Relaxed structures from a DFT study of atomic N adsorbed on Si0.5Ge0.5(100)-(2×1), with one Cl on each dimer atom

They can include metastable forms and reference structures, such as a clean host or a free molecule. Learned potentials proposed many of the starting structures, and made any amorphous part.

A slab (Cl8Ge28H16NSi28, net moment 1 μB), relaxed in r2SCAN+rVV10 with the first 32 atoms held:
81
Lattice="11.0667 0 0 0 11.0667 0 0 0 28" pbc="T T F"
H 3.596 0.844 5.008
H 9.13 0.837 5.006
H 4.705 1.918 5.013
H 10.255 1.961 5.027
H 0.814 3.579 5.035
H 6.37 3.603 5.013
H 1.926 4.693 5.019
H 7.489 4.716 5.039
H 9.122 6.337 5.039
H 3.593 6.367 5
H 4.722 7.495 5.027
H 10.248 7.492 5.04
H 0.82 9.111 5.042
H 6.348 9.117 5.04
H 1.931 10.231 5.012
H 7.464 10.232 5.009
Ge 2.767 0 5.954
Ge 8.3 0 5.954
Si 0 2.767 5.954
Ge 5.533 2.767 5.954
Ge 2.767 5.533 5.954
Si 8.3 5.533 5.954
Si 0 8.3 5.954
Si 5.533 8.3 5.954
Si 1.383 1.383 7.337
Ge 6.917 1.383 7.337
Si 4.15 4.15 7.337
Ge 9.683 4.15 7.337
Si 1.383 6.917 7.337
Si 6.917 6.917 7.337
Ge 4.15 9.683 7.337
Ge 9.683 9.683 7.337
Si 2.729 2.792 8.666
Si 0.048 5.509 8.71
Ge 5.538 5.533 8.716
Ge 2.768 8.268 8.724
Si 8.269 8.296 8.679
Si 5.541 11.047 8.724
Ge 11.059 0.053 8.755
Ge 8.309 2.769 8.768
Ge 4.098 1.376 10.018
Ge 9.665 6.905 10.006
Si 1.412 9.695 10.019
Si 1.373 4.097 10.12
Si 6.928 4.179 10.081
Si 9.685 1.433 10.186
Ge 4.174 6.915 10.212
Ge 6.916 9.649 10.151
Ge 5.522 2.782 11.382
Si 8.27 5.568 11.397
Ge 0.018 8.347 11.357
Si 2.728 11.03 11.393
Ge 8.323 0.024 11.583
Si 0.009 2.759 11.565
Ge 2.747 5.456 11.57
Si 5.562 8.292 11.633
Si 1.21 1.108 12.82
Si 4.12 9.757 12.828
Si 9.957 9.853 12.813
Ge 6.809 1.407 12.926
Ge 9.663 4.261 12.862
Ge 1.329 6.942 12.87
Si 7.009 6.89 12.907
Ge 4.177 4.048 12.973
N 0.13 10.936 13.548
Si 4.964 0.447 14.128
Ge 3.108 2.094 14.116
Ge 7.796 3.295 14.098
Si 10.566 6.1 14.128
Ge 8.938 7.966 14.064
Si 6.075 5.054 14.167
Ge 2.508 8.609 14.19
Si 0.635 9.936 14.89
Cl 3.436 7.685 15.908
Cl 8.389 2.733 16.104
Cl 2.751 2.786 16.14
Cl 11.027 5.634 16.069
Cl 8.334 8.453 16.093
Cl 5.41 10.993 16.058
Cl 5.826 5.39 16.17
Cl 0.863 10.968 16.623
